Relaxed structures: ScAl2P3

In ScAl2P3, every P atom was replaced by As or Sb. Each began in the structure of ScAl2P3, and the atoms and the lattice relaxed within its symmetry.

ScAl2As3 (P-6m2), relaxed in PBEsol (VASP):
{"group": "P-6m2", "cell": {"a": 3.742, "c": 9.265}, "sites": [["Al", "2i", "2/3", "1/3", 0.1584], ["As", "1a", 0, 0, 0], ["As", "2h", "1/3", "2/3", 0.3136], ["Sc", "1f", "2/3", "1/3", 0.5]]}

ScAl2Sb3 (P-6m2), relaxed in PBEsol (VASP):
{"group": "P-6m2", "cell": {"a": 4.102, "c": 9.742}, "sites": [["Al", "2i", "2/3", "1/3", 0.1597], ["Sb", "1a", 0, 0, 0], ["Sb", "2h", "1/3", "2/3", 0.3162], ["Sc", "1f", "2/3", "1/3", 0.5]]}

ScAl2As3 (P-6m2), held on the lattice of ScAl2P3, relaxed in PBEsol (VASP):
{"group": "P-6m2", "cell": {"a": 3.593, "c": 8.964}, "sites": [["Al", "2i", "2/3", "1/3", 0.1587], ["As", "1a", 0, 0, 0], ["As", "2h", "1/3", "2/3", 0.3141], ["Sc", "1f", "2/3", "1/3", 0.5]]}
